Relaxed point defects in SeIn4S4 (Cm)

Each is one defect in a periodic cell, named by the atoms that it adds and removes. Nearby atoms may have rearranged, and its site needn't be the most stable one. Unless it was free, the lattice is the bulk crystal's, which may come from another functional.

One interstitial In atom (In33S32Se8, charge +2, atomic moments summing to 0.6 μB), loosely relaxed in r2SCAN+rVV10:
73
Lattice="6.7263 -7.7016 0.0011 6.7263 7.7016 0.0011 -0.0573 0 17.2519" pbc="T T T"
Se 6.529 -3.849 0.137
Se 3.159 -1.943 0.102
Se 13.232 -0.052 0.068
Se 6.505 0.055 0.069
Se 9.885 1.942 0.105
Se 6.524 3.852 0.097
In 8.96 -3.852 1.918
In 5.647 -5.744 2.038
In 5.646 -1.96 2.04
In 2.23 -0.033 1.967
In 8.956 0.031 1.968
In 5.634 1.913 1.997
In 8.965 3.852 2.046
In 5.634 5.786 1.995
S 7.879 -1.92 3.15
S 4.467 -0.014 3.126
S 11.193 0.012 3.125
S 4.452 3.85 3.103
S 7.88 -5.784 3.15
S 4.469 -3.853 3.216
S 7.832 1.93 3.207
S 7.83 5.772 3.208
S 6.728 -7.652 5.957
S 6.702 -3.851 6.042
S 3.383 -1.881 5.976
S 10.021 -1.926 5.955
S 6.729 -0.05 5.955
S 3.293 1.927 5.955
S 10.107 1.879 5.976
S 6.708 3.85 6.014
In 5.547 1.868 7.025
In 9.003 3.85 7.039
In 5.547 5.832 7.026
In 5.589 -5.78 7.208
In 8.95 -3.85 7.181
In 5.591 -1.921 7.208
In 2.21 0.001 7.172
In 8.936 -0.002 7.174
In 5.431 1.694 9.778
In 9.203 3.851 9.796
In 5.432 6.009 9.779
In 5.607 -5.769 10.015
In 8.96 -3.852 9.975
In 5.606 -1.934 10.015
In 2.185 -0.028 9.976
In 8.911 0.028 9.977
S 6.688 3.851 10.567
S 6.736 -3.851 11.188
S 3.335 -1.945 11.168
S 10.076 -1.906 11.156
S 6.688 0.04 11.181
S 3.349 1.904 11.156
S 10.062 1.944 11.168
S 6.689 7.662 11.183
In 6.606 3.849 12.973
S 5.501 -5.798 14.238
S 8.905 -3.853 14.154
S 5.502 -1.905 14.24
S 2.131 -0.078 14.198
S 8.856 0.074 14.198
S 5.52 1.987 14.273
S 8.752 3.849 14.295
S 5.52 5.713 14.272
In 7.783 -5.79 15.319
In 7.784 -1.916 15.318
In 4.483 -3.852 15.516
In 4.294 -0.091 15.537
In 11.02 0.09 15.537
In 7.743 1.85 15.633
In 4.265 3.85 15.623
In 7.742 5.848 15.633
Se 9.778 -1.91 17.221
Se 3.051 1.909 17.22

One interstitial Se atom (In32S32Se9, charge +2), relaxed in r2SCAN+rVV10:
73
Lattice="6.7263 -7.7016 0.0011 6.7263 7.7016 0.0011 -0.0573 0 17.2519" pbc="T T T"
Se 3.097 -1.866 0.048
In 5.614 -5.73 1.838
In 8.994 -3.885 1.847
In 8.991 -0.002 1.808
In 5.583 -1.9 1.854
In 2.286 -0.025 1.924
In 5.665 1.92 1.907
In 9.031 3.835 1.933
In 5.681 5.776 1.895
S 7.826 -5.798 3.035
S 7.834 -1.948 2.952
S 11.226 0.027 2.977
S 4.485 3.862 3.033
S 4.525 -3.824 3.1
S 4.493 0.03 3.1
S 7.877 1.883 3.076
S 7.859 5.752 3.113
S 10.032 -1.752 5.477
S 6.862 3.718 5.82
S 6.768 -0.074 5.933
S 3.427 -1.933 6.017
S 0.07 0.006 5.997
S 3.449 1.859 5.993
S 10.186 1.961 6.026
S 6.884 -3.864 6.26
In 5.545 5.67 6.562
In 9.289 -3.704 6.832
In 9.022 -0.027 7.056
In 5.719 1.877 7.121
In 5.64 -1.89 7.241
In 2.289 -0.038 7.202
In 8.994 3.86 7.178
In 5.652 -5.839 7.25
Se 4.335 4.831 8.713
In 8.862 -0.065 9.857
In 5.575 1.998 9.874
In 5.499 -5.887 9.991
In 5.542 -1.867 10.009
In 2.17 -0.083 9.971
In 8.935 3.852 9.968
S 6.679 0.028 11.129
S 9.988 1.849 11.089
S 6.425 -3.895 11.245
S 3.306 -1.952 11.189
S 3.399 1.794 11.167
S 0.01 0.033 11.255
S 6.82 3.611 11.354
In 5.454 5.634 11.391
In 8.815 -3.914 11.649
S 9.771 -1.653 11.663
S 5.498 -5.867 14.091
S 5.518 -1.944 14.111
S 5.495 5.696 14.138
S 8.804 -3.887 14.214
S 2.134 0.021 14.154
S 8.809 0.098 14.165
S 5.489 1.917 14.156
S 8.875 3.898 14.171
In 4.409 -3.912 15.252
In 4.373 -0.038 15.31
In 11.04 -0.019 15.327
In 7.65 -5.859 15.431
In 7.69 -1.811 15.358
In 7.716 2 15.376
In 4.375 3.764 15.437
In 7.777 5.809 15.389
Se 9.732 -1.946 17.116
Se 13.085 -0.135 17.138
Se 6.331 -3.938 17.157
Se 6.349 -0.03 17.223
Se 2.998 1.98 17.216
Se 6.4 3.819 17.24
Se 9.75 1.955 17.251

One interstitial Se atom (In32S32Se9, charge +4), relaxed in r2SCAN+rVV10:
73
Lattice="6.7263 -7.7016 0.0011 6.7263 7.7016 0.0011 -0.0573 0 17.2519" pbc="T T T"
Se 3.123 -1.892 0.057
Se 9.849 1.901 0.058
In 5.617 -5.756 1.822
In 5.632 -1.958 1.835
In 9.02 -3.84 1.866
In 2.33 -0.009 1.921
In 9.061 0.015 1.928
In 5.722 1.93 1.91
In 5.716 5.772 1.916
In 9.083 3.866 2.045
S 7.841 -5.775 2.967
S 7.848 -1.914 2.993
S 4.568 -0.007 3.03
S 11.291 -0.003 3.046
S 4.511 3.841 3.035
S 4.584 -3.858 3.137
S 7.902 1.908 3.113
S 7.896 5.812 3.123
S 6.936 3.832 5.54
S 3.192 1.703 5.576
S 9.937 -1.765 5.655
S 3.417 -1.967 5.964
S 6.684 -0.006 6.013
S 10.141 1.926 5.955
S 6.655 7.626 6.097
S 6.781 -3.886 6.228
In 5.477 2.064 6.528
In 5.475 5.535 6.62
In 9.197 -3.898 6.698
In 2.237 -0.074 7.096
In 8.949 0.054 7.111
In 8.948 3.828 7.068
In 5.579 -1.903 7.234
In 5.554 -5.84 7.259
Se 4.579 3.743 8.393
In 2.138 -0.135 9.874
In 8.85 0.175 9.888
In 8.98 3.855 9.868
In 5.473 -5.814 10.007
In 5.478 -1.857 9.984
S 10.033 -1.939 10.713
S 3.262 1.895 10.927
S 3.26 -1.937 11.168
S 9.982 1.956 11.196
S 6.824 3.877 11.209
S 6.805 -7.5 11.292
S 6.381 -3.829 11.272
S 6.803 -0.18 11.299
In 8.764 -3.815 11.679
In 5.556 1.863 11.734
In 5.527 5.884 11.733
S 5.506 -5.811 14.08
S 5.507 -1.843 14.085
S 2.159 -0.032 14.118
S 8.893 0.018 14.126
S 8.844 -3.836 14.182
S 5.468 1.96 14.243
S 8.873 3.851 14.184
S 5.455 5.781 14.234
In 4.441 -3.826 15.193
In 7.677 -5.887 15.348
In 7.672 -1.82 15.373
In 4.309 -0.078 15.437
In 11.043 0.121 15.436
In 7.817 1.913 15.413
In 7.814 5.782 15.421
In 4.322 3.867 15.573
Se 6.336 -3.82 17.13
Se 2.995 1.982 17.136
Se 9.721 -1.968 17.158
Se 13.124 -0.064 17.168
Se 6.404 0.126 17.166
Se 6.458 3.897 17.211

One interstitial Se atom (In32S32Se9, charge -2), loosely relaxed in r2SCAN+rVV10:
73
Lattice="6.7263 -7.7016 0.0011 6.7263 7.7016 0.0011 -0.0573 0 17.2519" pbc="T T T"
Se 6.523 0.212 0.06
Se 6.517 7.456 0.059
Se 4.515 3.83 0.712
In 5.632 -5.799 1.696
In 5.642 -1.905 1.687
In 2.17 -0.066 1.793
In 8.891 0.058 1.783
In 9.046 3.847 1.794
In 5.557 1.948 2.335
In 5.565 5.758 2.268
In 9.107 -3.853 2.391
S 4.529 -3.847 3.005
S 7.794 -5.852 3.1
S 7.797 -1.856 3.103
S 4.382 -0.095 3.108
S 11.108 0.083 3.098
S 7.908 1.972 3.141
S 7.901 5.72 3.134
S 4.517 3.857 3.831
S 6.668 -3.849 6.037
S 3.297 -1.935 6.086
S 9.992 -1.889 6.121
S 6.656 0.031 6.064
S 13.385 -0.023 6.063
S 3.266 1.894 6.123
S 10.024 1.939 6.087
S 6.709 3.851 6.161
In 5.547 -5.779 7.209
In 8.88 -3.847 7.246
In 5.547 -1.918 7.207
In 2.148 -0.033 7.272
In 8.875 0.037 7.271
In 5.516 1.929 7.262
In 8.938 3.853 7.311
In 5.518 5.779 7.254
In 5.539 -5.773 9.995
In 8.876 -3.848 10.029
In 5.539 -1.923 9.992
In 5.522 1.928 10.043
In 5.523 5.78 10.036
In 2.153 -0.014 10.051
In 8.88 0.019 10.05
In 8.919 3.852 10.082
S 6.641 -3.848 11.189
S 3.331 -1.912 11.194
S 10.006 -1.923 11.189
S 6.637 -0.006 11.196
S 13.363 0.01 11.197
S 3.278 1.928 11.191
S 10.057 1.915 11.198
S 6.659 3.855 11.203
S 2.129 -0.108 13.969
S 8.854 0.097 13.978
S 9.064 3.858 13.993
S 5.488 -5.826 14.141
S 8.841 -3.839 14.078
S 5.488 -1.88 14.142
S 5.492 1.925 14.129
S 5.498 5.771 14.128
In 7.73 -5.865 15.19
In 7.712 -1.826 15.235
In 7.827 1.994 15.234
In 4.347 3.852 15.193
In 7.823 5.712 15.266
In 4.458 -3.852 15.446
In 4.326 0.022 15.382
In 11.056 -0.029 15.382
Se 9.584 -1.541 17.024
Se 2.837 1.524 17.018
Se 7.189 3.83 17.024
Se 6.62 -3.856 17.194
Se 3.353 -1.947 17.215
Se 10.09 1.938 17.219

One interstitial S atom (In32S33Se8, charge +2), relaxed in r2SCAN+rVV10:
73
Lattice="6.7263 -7.7016 0.0011 6.7263 7.7016 0.0011 -0.0573 0 17.2519" pbc="T T T"
Se 3.08 -1.862 0.032
Se 9.802 1.947 0.006
Se 6.462 3.824 0.006
In 5.62 -5.737 1.833
In 8.991 0.001 1.819
In 9.006 -3.875 1.854
In 5.586 -1.898 1.85
In 2.286 -0.016 1.908
In 5.667 1.921 1.913
In 9.031 3.838 1.923
In 5.687 5.778 1.905
S 7.83 -5.791 3.035
S 7.833 -1.946 2.964
S 11.225 0.026 2.99
S 4.49 3.863 3.048
S 4.528 -3.825 3.091
S 4.488 0.03 3.1
S 7.879 1.893 3.084
S 7.869 5.76 3.114
S 10.04 -1.749 5.51
S 6.86 3.732 5.84
S 6.768 -0.057 5.947
S 3.438 -1.928 6.017
S 0.068 0.012 6.024
S 3.447 1.879 6.026
S 10.189 1.968 6.027
S 6.92 -3.852 6.308
In 5.549 5.679 6.593
In 9.327 -3.683 6.888
In 9.023 -0.014 7.067
In 5.723 1.888 7.136
In 2.297 -0.039 7.212
In 9.004 3.869 7.18
In 5.649 -5.821 7.263
In 5.644 -1.879 7.252
S 4.385 4.842 8.644
In 8.845 -0.069 9.866
In 5.583 1.958 9.887
In 5.484 -5.887 10
In 5.526 -1.881 10.018
In 2.162 -0.093 9.973
In 8.933 3.846 9.97
S 6.672 0.008 11.146
S 9.97 1.843 11.099
In 5.397 5.584 11.097
S 3.294 -1.956 11.201
S 3.386 1.797 11.151
S 6.695 7.676 11.202
S 6.412 -3.905 11.258
S 6.8 3.613 11.337
S 9.78 -1.671 11.633
In 8.8 -3.922 11.674
S 5.504 -5.864 14.092
S 5.519 -1.94 14.109
S 5.496 5.696 14.101
S 8.81 -3.884 14.229
S 2.134 0.022 14.156
S 8.814 0.082 14.172
S 5.496 1.915 14.165
S 8.877 3.885 14.169
In 4.411 -3.91 15.246
In 4.372 -0.038 15.316
In 11.06 -0.043 15.305
In 7.652 -5.863 15.44
In 7.685 -1.816 15.375
In 7.723 1.989 15.384
In 4.401 3.793 15.426
In 7.754 5.803 15.363
Se 9.732 -1.951 17.127
Se 6.324 -3.921 17.154
Se 13.077 -0.115 17.151
Se 6.343 -0.021 17.228
Se 3.004 1.987 17.21

One interstitial S atom (In32S33Se8, charge +4), relaxed in r2SCAN+rVV10:
73
Lattice="6.7263 -7.7016 0.0011 6.7263 7.7016 0.0011 -0.0573 0 17.2519" pbc="T T T"
Se 3.119 -1.882 0.057
Se 9.85 1.911 0.054
In 5.613 -5.753 1.823
In 5.622 -1.954 1.833
In 9.02 -3.837 1.872
In 2.328 -0.011 1.932
In 9.057 0.016 1.92
In 5.719 1.933 1.91
In 5.714 5.775 1.915
In 9.08 3.865 2.044
S 7.839 -5.775 2.969
S 7.84 -1.91 2.988
S 4.567 -0.003 3.035
S 11.287 -0.002 3.044
S 4.513 3.844 3.04
S 4.582 -3.855 3.137
S 7.9 1.906 3.111
S 7.891 5.807 3.127
S 3.187 1.684 5.618
S 6.962 3.822 5.566
S 9.924 -1.757 5.661
S 3.428 -1.973 5.977
S 10.159 1.922 5.969
S 6.677 0.008 6.055
S 6.66 7.609 6.121
S 6.803 -3.887 6.275
In 5.469 2.085 6.547
In 5.466 5.519 6.603
In 9.225 -3.896 6.717
In 2.237 -0.105 7.139
In 8.954 0.062 7.132
In 8.978 3.82 7.099
In 5.566 -5.852 7.28
In 5.582 -1.905 7.259
S 4.578 3.774 8.239
In 2.135 -0.156 9.916
In 8.857 0.172 9.908
In 9.006 3.85 9.9
In 5.478 -5.823 10.027
In 5.483 -1.86 10.007
S 10.047 -1.962 10.658
S 3.295 1.949 10.755
S 6.771 3.87 11.093
S 3.273 -1.944 11.211
S 9.99 1.945 11.226
S 6.81 -7.499 11.327
S 6.39 -3.836 11.286
S 6.806 -0.178 11.315
In 8.781 -3.829 11.656
In 5.537 1.861 11.712
In 5.523 5.876 11.718
S 5.501 -5.808 14.082
S 5.498 -1.844 14.087
S 2.156 -0.017 14.12
S 8.887 0.021 14.128
S 8.851 -3.837 14.161
S 5.456 1.963 14.222
S 8.859 3.858 14.181
S 5.447 5.777 14.221
In 4.429 -3.828 15.194
In 7.672 -5.869 15.35
In 7.669 -1.826 15.363
In 4.306 -0.072 15.434
In 11.039 0.119 15.431
In 7.806 1.918 15.41
In 7.805 5.794 15.417
In 4.319 3.866 15.568
Se 6.333 -3.819 17.127
Se 2.987 1.991 17.139
Se 9.713 -1.967 17.152
Se 13.12 -0.073 17.162
Se 6.4 0.137 17.159
Se 6.455 3.894 17.207

In in place of one Se atom (In33S32Se7, charge +1), loosely relaxed in r2SCAN+rVV10:
72
Lattice="6.7263 -7.7016 0.0011 6.7263 7.7016 0.0011 -0.0573 0 17.2519" pbc="T T T"
Se 6.336 -3.799 0.044
Se 13.254 0.159 0.048
Se 9.965 -1.835 0.085
Se 3.056 2.121 0.097
Se 6.719 4.139 0.09
In 8.771 3.758 1.941
In 5.713 -5.759 1.982
In 9.051 -3.844 2.026
In 5.398 -2.038 2.002
In 2.304 0.079 1.967
In 5.68 5.799 1.968
In 9.094 0.058 2.112
In 5.62 1.842 2.089
S 7.753 -1.894 2.976
S 4.297 -3.98 3.085
S 7.931 5.836 3.131
S 7.87 -5.745 3.229
S 11.307 0.01 3.2
S 4.553 3.846 3.182
S 4.459 -0.081 3.258
S 7.852 1.883 3.319
S 3.366 1.887 6.029
S 6.735 3.83 6.037
S 6.714 -3.874 6.05
S 3.367 -1.965 6.085
S 10.078 -1.96 6.061
S 6.726 -0.038 6.074
S 10.087 1.888 6.08
S 6.729 7.67 6.058
In 5.6 -5.806 7.226
In 8.958 -3.905 7.212
In 5.602 -1.957 7.25
In 2.238 -0.024 7.218
In 8.96 -0.037 7.246
In 5.596 1.909 7.197
In 8.953 3.815 7.233
In 5.601 5.741 7.215
In 5.588 -5.803 9.998
In 8.956 -3.91 9.993
In 5.611 -1.967 10.022
In 2.217 -0.008 9.991
In 8.961 -0.043 10.02
In 5.58 1.897 9.974
In 8.938 3.817 10.005
In 5.591 5.728 9.992
S 10.085 -1.989 11.149
S 3.35 -1.937 11.138
S 6.734 -3.903 11.174
S 6.711 -0.009 11.18
S 3.369 1.887 11.201
S 10.077 1.903 11.179
S 6.707 3.798 11.193
S 6.699 7.663 11.151
S 5.587 -2.099 13.879
S 9.042 -0.221 13.878
S 1.858 0.043 14.043
S 8.967 4.101 14.045
S 5.469 -5.82 14.183
S 5.454 5.675 14.202
S 8.801 -3.756 14.264
In 8.117 1.899 14.521
In 4.152 -0.332 14.693
S 5.601 1.751 14.808
In 4.436 -3.845 15.318
In 7.702 -5.683 15.445
In 11.11 -0.051 15.416
In 7.656 -1.758 15.475
In 7.641 5.81 15.476
In 4.249 3.942 15.584
Se 3.417 -1.525 17.112
In 6.506 0.469 17.06
Se 9.387 1.802 17.103

In in place of one Se atom (In33S32Se7, charge +3), loosely relaxed in r2SCAN+rVV10:
72
Lattice="6.7263 -7.7016 0.0011 6.7263 7.7016 0.0011 -0.0573 0 17.2519" pbc="T T T"
Se 13.013 -0.002 0.03
In 6.938 0.112 0.021
Se 6.23 -3.794 0.117
Se 6.245 3.815 0.136
In 5.642 -5.784 1.95
In 8.95 -3.822 1.866
In 2.239 -0.005 1.931
In 8.949 3.785 1.886
In 5.647 5.787 1.962
In 5.526 -2.136 2.204
In 5.528 2.14 2.234
In 9.014 -0.06 2.478
S 4.504 -0.002 3.022
S 7.859 -5.765 3.088
S 7.871 5.73 3.085
S 4.33 -4.021 3.233
S 11.295 0 3.244
S 4.322 4.023 3.239
S 7.762 -2.041 3.284
S 7.786 1.956 3.258
S 6.744 -3.873 6.038
S 3.403 -1.926 6.025
S 0.038 -0.014 6.033
S 3.403 1.908 6.022
S 6.747 3.841 6.028
S 10.101 -1.918 6.061
S 6.754 -0.012 6.054
S 10.099 1.901 6.059
In 5.622 -5.799 7.217
In 8.988 -3.873 7.205
In 5.628 -1.942 7.224
In 2.275 -0.008 7.219
In 5.627 1.919 7.224
In 8.987 3.854 7.204
In 5.626 5.769 7.215
In 8.974 -0.008 7.259
In 5.623 -5.782 10.01
In 8.986 -3.874 9.999
In 5.63 -1.938 10.008
In 2.259 -0.005 10.009
In 8.991 -0.008 10.029
In 5.626 1.915 10.009
In 8.986 3.859 9.997
In 5.627 5.757 10.01
S 6.756 -3.858 11.199
S 3.399 -1.926 11.183
S 10.115 -1.949 11.184
S 0.016 -0.012 11.183
S 6.752 -0.01 11.198
S 3.397 1.913 11.191
S 10.111 1.935 11.186
S 6.758 3.831 11.202
S 9.06 0.006 13.895
S 9.003 -3.993 14.032
S 2.057 0.015 14.033
S 9.005 4.069 14.021
S 5.512 -5.746 14.186
S 5.563 -1.868 14.201
S 5.561 1.828 14.228
S 5.511 5.713 14.202
In 7.957 2.029 14.799
In 7.931 -1.981 14.87
In 7.738 -5.79 15.314
In 4.197 -0.035 15.267
In 11.143 -0.016 15.328
In 7.727 5.836 15.35
In 4.411 -3.822 15.354
In 4.414 3.778 15.372
Se 2.995 -1.797 17.204
Se 9.316 -1.763 17.236
Se 2.966 1.922 17.199
Se 9.34 1.888 17.176

In in place of one Se atom (In33S32Se7, charge -1), relaxed in r2SCAN+rVV10:
72
Lattice="6.7263 -7.7016 0.0011 6.7263 7.7016 0.0011 -0.0573 0 17.2519" pbc="T T T"
In 6.62 0.015 0.007
Se 10.005 -1.869 0.091
Se 10.024 1.927 0.077
In 5.599 -5.756 1.813
In 8.96 -3.837 1.849
In 5.602 5.761 1.812
In 5.558 -1.885 1.94
In 5.547 1.887 1.943
In 8.958 3.813 1.851
In 2.292 -0.003 1.954
In 9.174 -0.021 2.17
S 7.832 5.747 3.043
S 7.824 -5.765 3.051
S 4.457 -3.838 3.082
S 7.869 -1.936 3.141
S 7.872 1.9 3.128
S 4.46 3.844 3.085
S 11.387 0.001 3.211
S 4.416 -0.002 3.281
S 6.717 -3.851 6.042
S 6.719 3.844 6.041
S 3.348 -1.934 6.062
S 10.078 -1.926 6.061
S 0.005 -0.002 6.067
S 6.718 -0.002 6.065
S 3.347 1.93 6.059
S 10.076 1.921 6.06
In 5.591 -5.774 7.218
In 8.945 -3.851 7.229
In 5.588 -1.933 7.223
In 2.239 -0.001 7.233
In 8.954 -0.003 7.24
In 5.586 1.929 7.222
In 8.946 3.847 7.23
In 5.594 5.768 7.217
In 5.578 -5.768 10.005
In 8.937 -3.851 10.017
In 5.581 -1.93 10.014
In 2.218 -0.002 10.016
In 8.95 -0.001 10.028
In 5.582 1.924 10.014
In 8.936 3.845 10.018
In 5.577 5.761 10.005
S 6.705 -3.851 11.194
S 3.342 -1.929 11.183
S 10.074 -1.934 11.182
S -0.033 -0.004 11.156
S 6.706 -0.004 11.187
S 3.344 1.925 11.183
S 10.075 1.93 11.183
S 6.704 3.845 11.196
S 5.475 -5.737 14.137
S 5.433 -1.917 14.148
S 1.874 0.001 14.064
S 8.951 -0.002 14.07
S 5.468 5.71 14.141
S 8.865 -3.818 14.21
S 5.429 1.874 14.167
S 8.862 3.828 14.205
In 4.089 -0.028 15.083
In 11.142 -0.012 15.313
In 7.674 -5.727 15.435
In 4.376 -3.856 15.413
In 7.762 -1.867 15.369
In 7.775 1.87 15.367
In 4.377 3.823 15.419
In 7.669 5.732 15.435
Se 6.55 -3.915 17.242
Se 3.169 -1.815 17.208
Se 13.22 0.005 17.199
Se 3.153 1.882 17.221
Se 6.553 3.927 17.244

In in place of one Se atom (In33S32Se7, charge +2, atomic moments summing to 0.6 μB), relaxed in r2SCAN+rVV10:
72
Lattice="6.7263 -7.7016 0.0011 6.7263 7.7016 0.0011 -0.0573 0 17.2519" pbc="T T T"
Se 6.651 -3.779 0.071
Se 3.427 -1.89 0.094
Se 13.285 0.187 0.123
Se 9.845 1.991 0.145
In 5.702 1.743 1.816
In 8.981 -3.818 1.896
In 2.326 -0.017 1.936
In 5.557 -2.079 2.007
In 9.034 3.796 2.047
In 5.782 5.721 2.032
In 5.722 -5.87 2.074
In 9.113 0.018 2.137
S 4.565 3.726 2.946
S 7.825 -1.904 3.123
S 4.576 -0.063 3.118
S 7.979 -5.779 3.161
S 4.542 -3.992 3.242
S 7.829 1.902 3.22
S 7.978 5.759 3.216
S 11.323 -0.128 3.253
S 6.685 -0.059 6.023
S 3.289 1.894 6.048
S 6.685 3.853 6.034
S 10.069 -2.017 6.08
S 3.362 -1.921 6.102
S 10.075 1.892 6.051
S 6.684 -3.894 6.163
S 13.395 -0.026 6.174
In 8.929 -0.052 7.13
In 5.553 1.892 7.103
In 8.927 3.83 7.156
In 5.527 -5.803 7.317
In 8.932 -3.908 7.301
In 5.587 -1.933 7.283
In 2.204 -0.014 7.281
In 5.555 5.717 7.285
In 8.925 -0.075 9.893
In 5.464 1.898 9.875
In 8.94 3.875 9.932
In 5.57 -5.793 10.128
In 8.904 -3.893 10.098
In 5.533 -1.985 10.093
In 2.188 -0.007 10.068
In 5.487 5.796 10.099
S 3.297 -1.959 11.228
S 9.975 -1.914 11.249
S 6.721 0.09 11.182
S 9.909 1.877 11.19
S 6.697 3.73 11.166
S 6.67 -3.866 11.309
S 3.358 1.895 11.254
S 6.674 7.667 11.273
In 7.713 1.917 13.01
S 8.943 3.875 14.038
S 1.955 -0.07 14.143
S 5.247 5.817 14.095
S 5.404 -5.772 14.242
S 8.881 -3.984 14.164
S 5.478 -1.883 14.258
S 5.593 1.894 14.486
S 8.634 0.131 14.578
In 7.531 5.619 15.062
In 7.722 -2.147 15.336
In 7.658 -5.828 15.441
In 4.119 -0.094 15.365
In 4.333 -3.87 15.522
In 4.325 3.928 15.534
In 11.092 0.034 15.556
In 7.197 1.363 16.578
Se 9.729 -1.808 17.243
Se 3.285 1.861 17.167
Se 6.631 4.264 17.173

In in place of one Se atom (In33S32Se7, charge -2, atomic moments summing to 0.6 μB), relaxed in r2SCAN+rVV10:
72
Lattice="6.7263 -7.7016 0.0011 6.7263 7.7016 0.0011 -0.0573 0 17.2519" pbc="T T T"
Se 3.197 -1.939 0.041
Se 10.054 -1.923 0.019
Se 3.2 1.94 0.038
Se 10.056 1.92 0.017
In 5.575 -5.766 1.804
In 5.574 5.765 1.804
In 8.945 -3.874 1.865
In 2.261 0.002 1.921
In 8.945 3.87 1.865
In 5.576 -1.902 1.969
In 9.012 -0.001 2.017
In 5.575 1.899 1.969
S 7.784 -5.786 3.09
S 4.448 -3.854 3.104
S 11.251 0 3.123
S 4.447 3.851 3.103
S 7.786 5.786 3.085
S 7.885 -1.965 3.166
S 7.884 1.962 3.167
S 4.4 -0.002 3.274
S 6.696 -3.854 6.046
S 13.42 -0.003 6.044
S 6.697 3.847 6.047
S 3.331 -1.937 6.053
S 10.065 -1.923 6.063
S 6.702 -0.003 6.056
S 3.331 1.929 6.053
S 10.064 1.915 6.063
In 5.577 -5.779 7.223
In 8.93 -3.85 7.222
In 5.569 -1.931 7.22
In 2.203 -0.004 7.207
In 8.934 -0.004 7.241
In 5.569 1.924 7.22
In 8.93 3.842 7.222
In 5.577 5.774 7.223
In 5.58 -5.778 10.018
In 8.936 -3.852 10.014
In 5.574 -1.93 10.019
In 2.204 -0.004 10
In 8.944 -0.003 10.037
In 5.573 1.924 10.019
In 8.936 3.845 10.014
In 5.58 5.772 10.018
S 6.704 -3.852 11.189
S 3.331 -1.926 11.174
S 10.071 -1.938 11.188
S -0.024 -0.003 11.185
S 6.698 -0.003 11.189
S 3.33 1.917 11.174
S 10.072 1.93 11.188
S 6.703 3.846 11.189
S 5.465 -1.988 14.057
S 8.951 0 14.054
S 5.464 1.986 14.058
S 5.518 -5.775 14.164
S 8.886 -3.843 14.189
S 2.054 -0.002 14.172
S 8.885 3.841 14.187
S 5.52 5.772 14.16
In 4.339 -0.001 15.18
In 7.753 -1.888 15.327
In 7.752 1.888 15.328
In 4.4 -3.86 15.401
In 11.12 -0.003 15.378
In 4.401 3.861 15.401
In 7.728 -5.746 15.463
In 7.728 5.743 15.463
Se 6.567 -3.886 17.247
In 6.518 -0.001 17.241
Se 13.277 -0.001 17.239
Se 6.567 3.884 17.249

In in place of one S atom (In33S31Se8, charge +3), relaxed in r2SCAN+rVV10:
72
Lattice="6.7263 -7.7016 0.0011 6.7263 7.7016 0.0011 -0.0573 0 17.2519" pbc="T T T"
Se 6.473 0.004 0.221
In 5.659 -5.759 1.894
In 9.015 -3.798 1.924
In 2.324 -0.001 1.891
In 9.001 -0.004 1.893
In 9.015 3.781 1.948
In 5.656 5.755 1.893
In 5.705 -1.86 2.144
In 5.701 1.857 2.145
S 7.888 -5.762 3.024
S 11.238 -0.002 3.022
S 7.889 5.753 3.019
S 4.508 -3.846 3.095
S 4.501 3.843 3.091
S 7.936 -1.911 3.213
S 7.929 1.893 3.222
S 4.42 -0.004 3.256
S 3.387 -2.008 6.001
S 13.37 -0.002 5.966
S 3.388 2.003 6
S 6.721 -3.852 6.104
S 10.085 -1.919 6.115
S 6.719 -0.002 6.104
S 10.084 1.916 6.117
S 6.721 3.849 6.104
In 2.224 -0.002 6.89
In 5.602 -5.79 7.249
In 5.602 5.787 7.249
In 8.957 -3.848 7.263
In 5.581 -1.925 7.253
In 8.953 -0.002 7.289
In 5.58 1.921 7.251
In 8.956 3.844 7.266
In 2.188 -0.001 9.637
In 5.604 1.88 10.049
In 5.581 -5.731 10.05
In 8.904 -3.816 10.064
In 5.603 -1.884 10.05
In 8.965 0 10.079
In 8.906 3.816 10.066
In 5.581 5.729 10.051
S 3.258 -1.799 11.14
S 3.258 1.799 11.138
S 0.109 -0.001 11.151
S 6.682 -3.816 11.253
S 10.093 -1.939 11.257
S 6.721 -0.002 11.267
S 10.093 1.938 11.257
S 6.683 3.813 11.252
In 2.223 0.004 13.023
S 5.557 -5.763 14.074
S 8.847 -3.931 14.102
S 8.897 0.005 14.115
S 8.848 3.937 14.103
S 5.558 5.757 14.071
S 5.474 -1.856 14.198
S 5.473 1.848 14.198
In 7.772 -1.945 15.244
In 11.146 -0.007 15.211
In 7.772 1.951 15.246
In 4.349 -3.866 15.292
In 4.35 3.857 15.289
In 7.554 -5.556 15.594
In 4.503 -0.004 15.635
In 7.553 5.558 15.594
Se 2.988 -1.786 17.103
Se 13.044 0.002 17.132
Se 2.991 1.812 17.108
Se 6.29 -3.843 17.249
Se 9.648 -1.988 17.204
Se 9.646 2.014 17.209
Se 6.287 3.846 17.244
